Relaxed structures from a DFT study of Si on Ga's site at the Ga core of the 30° Shockley partial in GaAs (F-43m)

They can include metastable forms and reference structures, such as a clean host or a free molecule. Learned potentials proposed many of the starting structures, and made any amorphous part.

The defect in the dipole's cell (As288Ga287Si, charge -1), relaxed in r2SCAN:
576
Lattice="21.4436 -19.6645 0.9696 20.3312 19.6645 -0.8532 0 0 16.0337" pbc="T T T"
As 12.494 9.401 -0.368
Ga 28.729 10.238 -0.283
As 17.192 6.129 -0.193
As 24.15 6.128 -0.156
Ga 19.51 6.941 -0.157
Ga 26.453 6.949 -0.208
As 19.489 9.396 -0.167
As 26.43 9.397 -0.207
Ga 14.826 10.21 -0.239
Ga 21.806 10.213 -0.158
As 14.855 12.674 -0.21
As 21.813 12.667 -0.119
Ga 17.188 13.484 -0.132
Ga 24.127 13.491 -0.143
As 24.159 15.943 -0.065
Ga 15.156 0.39 0.031
As 17.248 15.941 -0.045
Ga 19.581 16.775 -0.013
As 12.894 -0.439 0.06
Ga 26.864 -2.856 0.229
Ga 12.953 -2.893 0.262
As 31.623 -3.591 0.385
Ga 10.732 -6.253 0.471
Ga 31.62 -6.082 0.491
As 10.718 -3.847 0.474
As 8.401 -6.997 0.606
Ga 6.133 -2.874 0.743
Ga 33.959 -2.831 0.869
As 6.213 -0.412 0.935
Ga 3.956 0.419 0.981
As 41.193 -0.425 1.112
Ga 38.918 0.419 1.166
As 4.227 2.875 1.214
As 34.115 -0.344 1.333
Ga 6.596 3.663 1.29
As 6.642 6.132 1.376
Ga 34.509 3.733 1.516
As 34.519 6.174 1.541
Ga 8.987 6.92 1.546
Ga 11.328 10.245 1.61
As 11.414 2.791 1.671
As 32.18 2.961 1.696
As 13.685 6.12 1.711
Ga 29.905 7.002 1.669
As 29.896 9.436 1.695
Ga 13.727 3.655 1.782
Ga 27.663 3.695 1.844
As 27.618 6.144 1.789
Ga 16.009 6.939 1.796
Ga 22.987 6.942 1.849
As 15.999 9.399 1.778
As 22.962 9.393 1.843
Ga 18.324 10.212 1.835
Ga 25.271 10.212 1.807
As 25.268 12.658 1.844
As 9.513 -0.614 1.947
As 18.431 2.855 1.896
As 25.375 2.86 1.903
Ga 20.738 3.672 1.909
As 20.678 6.125 1.855
As 18.341 12.669 1.874
Ga 20.663 13.489 1.896
As 23.224 -0.419 2.039
As 30.103 -0.365 1.953
Ga 11.702 0.356 2.043
Ga 18.577 0.404 2.042
Ga 25.518 0.41 1.999
As 20.711 15.944 1.981
Ga 23.032 16.779 1.964
As 16.29 -0.42 2.071
As 18.73 -16.784 2.213
Ga 21.049 -15.955 2.182
As 21.046 -3.686 2.182
Ga 16.402 -2.871 2.197
Ga 23.355 -2.87 2.185
As 21.112 -13.499 2.254
Ga 16.5 -12.676 2.313
Ga 23.436 -12.682 2.266
As 16.502 -10.226 2.333
As 23.458 -10.222 2.289
Ga 18.814 -9.408 2.289
Ga 25.785 -9.409 2.335
As 18.792 -6.956 2.268
As 25.779 -6.946 2.304
Ga 14.159 -6.151 2.335
Ga 21.103 -6.139 2.252
As 14.112 -3.703 2.272
As 28.069 -3.653 2.281
Ga 30.403 -2.825 2.337
Ga 28.107 -6.124 2.374
Si 32.179 0.678 2.358
As 30.45 -10.262 2.476
Ga 11.883 -9.44 2.456
As 11.871 -7.008 2.477
As 32.794 -6.938 2.53
Ga 9.555 -2.965 2.462
Ga 7.243 -6.188 2.63
As 7.254 -3.755 2.699
Ga 35.134 -6.154 2.75
As 35.187 -3.688 2.839
Ga 37.549 -2.893 2.937
Ga 7.535 0.381 2.933
As 2.818 -0.421 2.975
Ga 0.542 0.419 3.035
As 37.775 -0.437 3.15
Ga 35.514 0.392 3.283
As 7.788 2.829 3.299
As 35.63 2.867 3.477
Ga 10.165 3.583 3.599
As 10.163 6.073 3.583
Ga 33.383 6.998 3.564
As 12.495 9.404 3.642
Ga 31.055 3.854 3.711
As 31.053 6.262 3.674
Ga 12.49 6.925 3.689
Ga 28.739 10.231 3.723
As 14.93 2.845 3.827
As 28.82 2.878 3.842
As 17.189 6.125 3.817
Ga 26.458 6.959 3.801
As 19.489 9.395 3.842
As 26.433 9.404 3.8
Ga 14.825 10.219 3.769
As 14.847 12.686 3.801
As 21.912 2.855 3.925
Ga 17.244 3.669 3.88
Ga 24.209 3.677 3.903
As 24.155 6.129 3.851
Ga 19.507 6.94 3.852
Ga 21.806 10.214 3.851
As 21.817 12.668 3.889
Ga 17.181 13.488 3.881
Ga 24.132 13.492 3.865
As 24.173 15.946 3.941
As 19.763 -0.417 4.049
As 26.639 -0.419 4.039
Ga 22.055 0.404 4.032
Ga 28.912 0.41 3.984
As 17.233 15.946 3.976
Ga 19.567 16.776 4
As 12.807 -0.443 4.106
Ga 15.095 0.394 4.053
As 22.185 -16.783 4.179
Ga 17.598 -15.954 4.238
Ga 24.523 -15.959 4.193
As 17.575 -3.69 4.203
As 24.536 -3.689 4.213
Ga 19.873 -2.868 4.174
As 17.646 -13.5 4.301
As 24.589 -13.5 4.272
Ga 19.96 -12.68 4.267
Ga 26.926 -12.695 4.338
As 19.972 -10.225 4.29
Ga 15.351 -9.406 4.346
Ga 22.29 -9.409 4.289
As 15.328 -6.961 4.33
As 22.273 -6.955 4.266
Ga 17.631 -6.139 4.271
Ga 24.592 -6.143 4.292
Ga 12.944 -2.891 4.274
Ga 26.851 -2.864 4.251
As 13.05 -10.236 4.436
As 26.954 -10.228 4.352
As 29.3 -6.935 4.405
As 31.668 -3.595 4.407
Ga 29.288 -9.415 4.455
Ga 10.701 -6.17 4.483
Ga 31.63 -6.085 4.499
As 10.665 -3.728 4.489
As 8.397 -6.995 4.613
Ga 6.161 -2.896 4.746
Ga 34.042 -2.861 4.855
As 6.309 -0.434 4.901
Ga 32.261 0.658 4.868
Ga 4.027 0.412 4.969
As 41.148 -0.423 5.137
Ga 38.863 0.416 5.21
As 4.241 2.872 5.217
As 34.363 -0.437 5.273
Ga 6.603 3.668 5.291
As 6.645 6.135 5.379
Ga 34.518 3.768 5.491
As 34.539 6.2 5.545
As 32.233 2.978 5.628
Ga 8.99 6.919 5.554
Ga 11.327 10.246 5.62
As 11.394 2.794 5.678
As 13.68 6.114 5.722
Ga 29.903 7.008 5.712
As 29.895 9.441 5.717
Ga 13.719 3.646 5.795
Ga 27.652 3.7 5.835
As 27.614 6.149 5.799
Ga 16.006 6.936 5.804
As 15.997 9.397 5.784
Ga 18.323 10.209 5.843
Ga 25.271 10.209 5.817
As 30.247 -0.353 5.925
As 18.434 2.856 5.904
As 25.367 2.86 5.913
Ga 20.74 3.672 5.919
As 20.679 6.125 5.863
Ga 22.989 6.941 5.856
As 22.961 9.392 5.851
As 18.343 12.666 5.88
As 25.265 12.655 5.856
Ga 20.665 13.489 5.902
Ga 18.59 0.405 6.034
Ga 25.488 0.408 6.035
As 20.715 15.944 5.984
Ga 23.036 16.781 5.967
As 16.306 -0.422 6.053
As 23.203 -0.421 6.059
Ga 11.589 0.359 6.083
As 18.72 -16.787 6.229
Ga 21.041 -15.957 6.195
As 21.043 -3.686 6.193
Ga 16.405 -2.873 6.197
Ga 23.351 -2.871 6.196
As 21.107 -13.5 6.264
Ga 16.512 -12.659 6.32
Ga 23.432 -12.681 6.276
As 16.509 -10.214 6.342
As 23.455 -10.223 6.298
Ga 18.818 -9.401 6.299
Ga 25.783 -9.411 6.344
As 18.793 -6.952 6.279
As 25.779 -6.948 6.312
Ga 14.162 -6.153 6.338
Ga 21.103 -6.138 6.262
As 14.116 -3.706 6.273
As 28.077 -3.658 6.285
Ga 30.402 -2.794 6.318
Ga 28.107 -6.124 6.381
As 30.451 -10.263 6.486
Ga 11.883 -9.44 6.45
As 11.873 -7.009 6.451
As 32.79 -6.938 6.545
Ga 7.24 -6.194 6.643
Ga 9.54 -2.972 6.557
As 7.241 -3.762 6.727
Ga 35.129 -6.154 6.774
As 35.175 -3.691 6.881
Ga 37.526 -2.879 6.96
As 9.573 -0.606 7.014
As 2.843 -0.418 6.953
Ga 0.566 0.418 7.018
Ga 7.394 0.394 6.966
As 37.684 -0.416 7.201
Ga 35.397 0.457 7.343
As 7.763 2.831 7.309
As 35.598 2.909 7.486
Ga 10.155 3.573 7.616
As 10.157 6.066 7.595
Ga 33.378 6.995 7.571
Ga 31.077 3.727 7.679
As 31.075 6.176 7.674
Ga 12.485 6.922 7.698
As 12.493 9.401 7.651
Ga 28.729 10.238 7.734
As 14.939 2.842 7.835
As 28.807 2.89 7.834
As 17.191 6.13 7.825
Ga 26.454 6.95 7.813
As 26.43 9.397 7.81
Ga 14.826 10.211 7.778
As 14.853 12.674 7.809
Ga 29 0.45 7.905
As 21.911 2.853 7.936
Ga 17.247 3.674 7.887
Ga 24.21 3.677 7.914
As 24.151 6.128 7.862
Ga 19.509 6.942 7.861
As 19.488 9.397 7.851
Ga 21.805 10.214 7.861
As 21.812 12.668 7.899
Ga 17.185 13.486 7.885
Ga 24.126 13.492 7.875
As 26.705 -0.409 8.02
Ga 15.157 0.39 8.049
Ga 22.035 0.401 8.048
As 17.245 15.942 7.974
As 24.157 15.943 7.953
Ga 19.578 16.776 8.005
As 12.894 -0.439 8.078
As 19.742 -0.417 8.064
As 22.191 -16.785 8.184
Ga 24.528 -15.961 8.197
As 17.566 -3.687 8.213
As 24.542 -3.684 8.219
Ga 19.867 -2.868 8.183
Ga 26.858 -2.858 8.249
Ga 17.582 -15.952 8.251
As 17.643 -13.497 8.311
As 24.591 -13.502 8.277
Ga 19.957 -12.68 8.277
Ga 26.928 -12.7 8.345
As 19.973 -10.225 8.299
Ga 22.29 -9.409 8.298
As 15.32 -6.96 8.34
As 22.275 -6.953 8.274
Ga 17.624 -6.138 8.281
Ga 24.594 -6.141 8.298
Ga 12.954 -2.893 8.279
As 13.039 -10.23 8.446
As 26.953 -10.232 8.36
Ga 15.345 -9.407 8.356
As 29.294 -6.938 8.414
As 31.643 -3.587 8.409
Ga 29.286 -9.415 8.463
Ga 10.733 -6.253 8.488
Ga 31.621 -6.073 8.508
As 10.718 -3.848 8.491
As 8.401 -6.998 8.622
Ga 6.132 -2.875 8.761
Ga 33.998 -2.81 8.879
As 6.211 -0.412 8.953
Ga 3.953 0.418 8.999
As 41.189 -0.424 9.127
Ga 38.911 0.416 9.183
As 4.226 2.874 9.232
As 34.16 -0.368 9.302
Ga 6.595 3.663 9.307
As 6.641 6.132 9.393
Ga 34.488 3.755 9.528
As 34.531 6.192 9.557
Ga 8.986 6.92 9.563
Ga 11.327 10.248 9.627
As 11.414 2.791 9.688
As 32.191 2.995 9.69
As 13.685 6.121 9.728
Ga 29.909 7 9.687
As 29.897 9.435 9.711
Ga 13.726 3.655 9.799
As 27.622 6.14 9.805
Ga 16.009 6.94 9.814
As 15.998 9.401 9.797
Ga 25.272 10.212 9.824
As 18.432 2.855 9.913
As 25.379 2.858 9.92
Ga 20.738 3.671 9.927
Ga 27.671 3.687 9.864
As 20.679 6.125 9.872
Ga 22.989 6.941 9.867
As 22.963 9.392 9.86
Ga 18.323 10.213 9.853
As 18.338 12.671 9.892
As 25.269 12.657 9.861
Ga 20.661 13.491 9.913
As 9.513 -0.615 9.965
As 30.044 -0.408 9.958
Ga 25.519 0.407 10.015
As 20.708 15.945 10
Ga 23.029 16.779 9.982
As 16.293 -0.419 10.088
As 23.223 -0.419 10.055
Ga 11.702 0.356 10.06
Ga 18.581 0.404 10.059
As 18.725 -16.787 10.23
Ga 21.043 -15.958 10.2
As 21.045 -3.686 10.198
Ga 16.403 -2.87 10.214
Ga 23.354 -2.871 10.201
As 21.109 -13.502 10.271
Ga 16.504 -12.663 10.33
Ga 23.433 -12.686 10.283
As 16.507 -10.217 10.349
As 23.453 -10.228 10.306
Ga 18.817 -9.403 10.305
As 18.794 -6.952 10.284
As 25.768 -6.959 10.32
Ga 21.104 -6.138 10.269
As 14.113 -3.702 10.289
As 28.05 -3.681 10.295
Ga 30.367 -2.823 10.33
Ga 25.778 -9.418 10.351
Ga 14.16 -6.15 10.352
Ga 28.092 -6.139 10.39
Ga 32.167 0.655 10.381
As 30.449 -10.262 10.493
Ga 11.884 -9.438 10.474
As 11.871 -7.006 10.494
As 32.791 -6.936 10.547
Ga 9.556 -2.966 10.479
Ga 7.244 -6.191 10.648
As 7.255 -3.757 10.716
Ga 35.132 -6.153 10.772
As 35.187 -3.693 10.862
Ga 7.534 0.381 10.95
Ga 37.544 -2.892 10.959
As 2.811 -0.42 10.993
Ga 0.533 0.418 11.055
As 37.778 -0.438 11.174
Ga 35.504 0.37 11.269
As 7.788 2.829 11.316
As 35.615 2.857 11.48
Ga 10.165 3.584 11.616
As 10.162 6.074 11.6
Ga 33.381 7.002 11.577
Ga 31.077 3.855 11.699
As 31.054 6.265 11.696
Ga 12.489 6.926 11.706
As 12.494 9.406 11.659
Ga 28.743 10.225 11.742
As 14.93 2.845 11.844
As 17.189 6.125 11.833
Ga 26.462 6.957 11.815
As 26.435 9.403 11.817
Ga 14.823 10.221 11.79
As 14.844 12.688 11.823
As 21.915 2.854 11.942
As 28.838 2.866 11.852
Ga 17.245 3.668 11.897
Ga 24.213 3.674 11.919
As 24.159 6.127 11.868
Ga 19.507 6.939 11.869
As 19.489 9.395 11.858
Ga 21.806 10.214 11.868
As 21.817 12.668 11.905
Ga 17.178 13.49 11.9
Ga 24.132 13.492 11.881
Ga 28.905 0.388 11.977
As 17.23 15.947 11.997
As 24.173 15.946 11.958
Ga 19.564 16.777 12.02
As 12.808 -0.443 12.123
As 19.768 -0.416 12.068
As 26.628 -0.422 12.063
Ga 15.096 0.394 12.07
Ga 22.062 0.403 12.051
As 22.181 -16.784 12.196
Ga 24.52 -15.961 12.21
As 17.576 -3.688 12.22
As 24.531 -3.693 12.229
Ga 19.875 -2.867 12.191
Ga 17.579 -15.96 12.252
As 17.644 -13.503 12.316
As 24.587 -13.502 12.289
Ga 19.957 -12.683 12.283
As 19.97 -10.227 12.307
Ga 22.287 -9.412 12.306
As 15.329 -6.958 12.347
As 22.269 -6.957 12.283
Ga 17.632 -6.138 12.288
Ga 24.588 -6.147 12.308
Ga 12.944 -2.892 12.291
Ga 26.843 -2.867 12.26
Ga 26.925 -12.697 12.355
As 26.952 -10.23 12.369
Ga 15.352 -9.403 12.363
As 29.297 -6.938 12.419
As 31.655 -3.586 12.409
As 13.052 -10.233 12.454
Ga 29.286 -9.416 12.472
Ga 10.701 -6.172 12.501
Ga 31.625 -6.073 12.512
As 10.665 -3.729 12.506
As 8.399 -6.999 12.631
Ga 6.161 -2.896 12.762
Ga 34.032 -2.852 12.87
As 6.308 -0.434 12.917
Ga 32.246 0.649 12.86
Ga 4.026 0.412 12.985
As 41.141 -0.422 13.162
Ga 38.852 0.414 13.233
As 4.24 2.872 13.234
As 34.359 -0.435 13.292
Ga 6.603 3.668 13.308
As 6.645 6.135 13.396
Ga 34.508 3.763 13.495
As 32.23 2.969 13.642
As 34.539 6.196 13.557
Ga 8.99 6.92 13.571
Ga 11.327 10.249 13.636
As 11.394 2.794 13.695
As 13.68 6.114 13.738
Ga 29.908 6.999 13.733
As 29.897 9.434 13.741
Ga 13.719 3.646 13.812
Ga 27.661 3.696 13.831
As 27.617 6.146 13.815
Ga 16.006 6.935 13.821
As 15.998 9.396 13.802
Ga 25.271 10.209 13.833
As 30.239 -0.353 13.945
As 18.435 2.855 13.921
As 25.374 2.859 13.93
Ga 20.741 3.671 13.935
As 20.68 6.125 13.879
Ga 22.99 6.941 13.871
As 22.962 9.391 13.867
Ga 18.324 10.208 13.859
As 18.344 12.665 13.896
As 25.266 12.654 13.872
Ga 20.665 13.488 13.918
As 20.717 15.943 14
Ga 23.037 16.781 13.983
As 16.307 -0.422 14.07
As 23.209 -0.42 14.085
Ga 11.59 0.359 14.099
Ga 18.591 0.404 14.051
Ga 25.497 0.407 14.058
As 18.713 -16.788 14.243
Ga 21.036 -15.958 14.212
As 21.044 -3.686 14.211
Ga 16.405 -2.873 14.215
Ga 23.353 -2.871 14.214
As 21.105 -13.502 14.281
Ga 16.51 -12.661 14.333
Ga 23.43 -12.682 14.293
As 23.454 -10.224 14.315
Ga 18.818 -9.402 14.315
As 18.793 -6.952 14.296
As 25.776 -6.951 14.328
Ga 21.103 -6.138 14.28
As 14.116 -3.706 14.291
As 28.069 -3.663 14.297
Ga 30.386 -2.786 14.318
As 16.509 -10.215 14.359
Ga 25.781 -9.413 14.36
Ga 14.162 -6.154 14.355
Ga 28.103 -6.127 14.394
As 30.45 -10.262 14.503
Ga 11.884 -9.441 14.468
As 11.873 -7.01 14.469
As 32.788 -6.933 14.558
Ga 9.54 -2.973 14.573
Ga 7.241 -6.195 14.659
As 7.242 -3.762 14.743
Ga 35.125 -6.146 14.795
As 35.164 -3.677 14.903
Ga 37.521 -2.878 14.981
As 9.573 -0.606 15.027
As 2.844 -0.418 14.971
Ga 0.567 0.418 15.036
Ga 7.395 0.394 14.981
As 37.67 -0.416 15.239
Ga 35.378 0.465 15.339
As 7.764 2.831 15.325
As 35.594 2.91 15.495
Ga 10.155 3.573 15.633
As 10.157 6.066 15.611
Ga 33.379 6.987 15.582
Ga 31.076 3.707 15.669
As 31.081 6.16 15.707
Ga 12.485 6.922 15.714
Ga 29.014 0.465 15.898
As 14.939 2.842 15.851
As 28.802 2.898 15.851
Ga 17.247 3.673 15.903
Ga 24.211 3.678 15.927
As 21.912 2.853 15.952
As 19.741 -0.418 16.082
As 26.724 -0.407 16.054
Ga 22.033 0.401 16.067
As 22.191 -16.784 16.199
Ga 24.528 -15.961 16.213
As 17.566 -3.689 16.231
As 24.546 -3.682 16.238
Ga 19.867 -2.869 16.201
Ga 17.586 -15.954 16.267
As 17.64 -13.499 16.327
As 24.591 -13.502 16.293
Ga 19.957 -12.68 16.294
As 19.973 -10.225 16.316
Ga 22.291 -9.408 16.316
As 22.277 -6.952 16.291
Ga 17.624 -6.14 16.298
Ga 24.597 -6.138 16.316
Ga 26.929 -12.7 16.363
As 26.953 -10.231 16.377
Ga 15.344 -9.411 16.373
As 15.32 -6.963 16.358
As 29.293 -6.937 16.429
As 13.039 -10.236 16.464
Ga 29.285 -9.416 16.48
